Relaxed structures from a DFT study of the gas-phase reaction Al(CH3)3 + cyclo[NHSiH2NHSiH2] → Al(NHSiH2NHSiH2CH3)(CH3)2; second reactant: a molecular model of a silazane ring of two Si, surface modeled: silicon nitride

They can include metastable forms and fragments. Learned potentials proposed many of the starting structures.

A free molecule (1 Al, 3 C, 15 H, 2 N and 2 Si atoms, singlet), relaxed in ωB97X-D3(BJ):
23
pbc="F F F"
Al 0.667 -0.759 -0.761
C -1.05 -1.067 -1.668
H -0.853 -1.509 -2.662
H -1.637 -0.151 -1.852
H -1.699 -1.783 -1.135
C 1.444 -2.254 0.251
H 2.345 -1.963 0.821
H 0.723 -2.687 0.968
H 1.749 -3.08 -0.416
C -2.255 0.279 1.541
H -1.896 -0.107 2.509
H -3.241 0.74 1.707
H -2.38 -0.569 0.853
Si -1.066 1.523 0.844
H -1.462 2.016 -0.494
H -0.935 2.685 1.766
N 0.526 0.78 0.639
H 0.897 0.437 1.521
Si 1.765 1.648 -0.345
H 2.953 1.864 0.53
H 1.223 2.993 -0.688
N 1.826 0.474 -1.538
H 2.356 0.491 -2.391

The reactants' complex (1 Al, 3 C, 15 H, 2 N and 2 Si atoms, singlet), relaxed in ωB97X-D3(BJ):
23
pbc="F F F"
Al -0.63 -0.067 -0.873
C -0.107 1.286 -2.22
H -0.526 2.286 -1.999
H 0.987 1.405 -2.317
H -0.476 1.014 -3.225
C 0.316 -1.807 -0.958
H 0.096 -2.487 -0.118
H 1.414 -1.73 -1.042
H -0.02 -2.332 -1.871
C -2.541 -0.128 -0.364
H -2.735 -0.753 0.527
H -2.957 0.875 -0.156
H -3.159 -0.555 -1.175
N 0.163 0.798 0.826
H -0.314 1.691 0.892
Si 0.127 -0.284 2.247
H -0.603 -1.552 2.059
H -0.419 0.429 3.429
N 1.846 -0.363 2.13
H 2.522 -0.985 2.534
Si 1.949 0.79 0.852
H 2.598 0.335 -0.393
H 2.468 2.132 1.217
